Relaxed crystal structures

Ga2HfCl6 (P-31m), relaxed in r2SCAN+rVV10:
{"group": "P-31m", "cell": {"a": 7.176, "c": 5.833}, "sites": [["Ga", "2c", "1/3", "2/3", 0], ["Hf", "1a", 0, 0, 0], ["Cl", "6k", 0.2813, 0, 0.2407]]}

Pb2HgCl6 (P-62m), relaxed in r2SCAN+rVV10:
{"group": "P-62m", "cell": {"a": 7.809, "c": 4.006}, "sites": [["Pb", "2c", "1/3", "2/3", 0], ["Hg", "1b", 0, 0, 0.5], ["Cl", "3f", 0.2424, 0, 0], ["Cl", "3g", 0.579, 0, 0.5]]}

Pb2HgCl6 (Pmc21), relaxed in r2SCAN+rVV10:
{"group": "Pmc2_1", "cell": {"a": 4, "b": 13.624, "c": 7.917}, "sites": [["Pb", "2a", 0, 0.0776, 0], ["Pb", "2a", 0, 0.404, 0.0586], ["Hg", "2b", 0.5, 0.2598, 0.5333], ["Cl", "2a", 0, 0.1307, 0.6481], ["Cl", "2a", 0, 0.2436, 0.2889], ["Cl", "2a", 0, 0.3738, 0.6479], ["Cl", "2b", 0.5, 0.0352, 0.3273], ["Cl", "2b", 0.5, 0.2486, 0.9489], ["Cl", "2b", 0.5, 0.4534, 0.3046]]}

Pb2CdCl6 (Pmc21), relaxed in r2SCAN+rVV10:
{"group": "Pmc2_1", "cell": {"a": 3.977, "b": 13.549, "c": 7.851}, "sites": [["Pb", "2a", 0, 0.0786, 0], ["Pb", "2a", 0, 0.4072, 0.0513], ["Cd", "2b", 0.5, 0.2593, 0.5278], ["Cl", "2a", 0, 0.1323, 0.6436], ["Cl", "2a", 0, 0.2448, 0.2864], ["Cl", "2a", 0, 0.3736, 0.646], ["Cl", "2b", 0.5, 0.037, 0.3223], ["Cl", "2b", 0.5, 0.2493, 0.9417], ["Cl", "2b", 0.5, 0.4515, 0.3091]]}

Pb2HgCl6 (P-6), relaxed in r2SCAN+rVV10:
{"group": "P-6", "cell": {"a": 7.44, "c": 4.604}, "sites": [["Pb", "1c", "1/3", "2/3", 0], ["Pb", "1f", "2/3", "1/3", 0.5], ["Hg", "1a", 0, 0, 0], ["Cl", "3j", 0.3716, 0.283, 0], ["Cl", "3k", 0.6271, 0.7093, 0.5]]}

Pb2HgCl6 (P-1), relaxed in r2SCAN+rVV10:
{"group": "P-1", "cell": {"a": 7.602, "b": 8.048, "c": 4.64, "alpha": 90.52, "beta": 89.48, "gamma": 125.42}, "sites": [["Hg", "1a", 0, 0, 0], ["Pb", "2i", 0.3138, 0.682, 0.2236], ["Cl", "2i", 0.3268, 0.2526, 0.2371], ["Cl", "2i", 0.7075, 0.1021, 0.2514], ["Cl", "2i", 0.9027, 0.6072, 0.2566]]}

Pb2PdCl6 (P-1), relaxed in r2SCAN+rVV10:
{"group": "P-1", "cell": {"a": 7.397, "b": 6.636, "c": 4.921, "alpha": 88.55, "beta": 90.9, "gamma": 112.6}, "sites": [["Pd", "1a", 0, 0, 0], ["Pb", "2i", 0.3365, 0.6648, 0.1873], ["Cl", "2i", 0.4313, 0.2937, 0.2645], ["Cl", "2i", 0.762, 0.0708, 0.235], ["Cl", "2i", 0.9124, 0.6586, 0.2123]]}
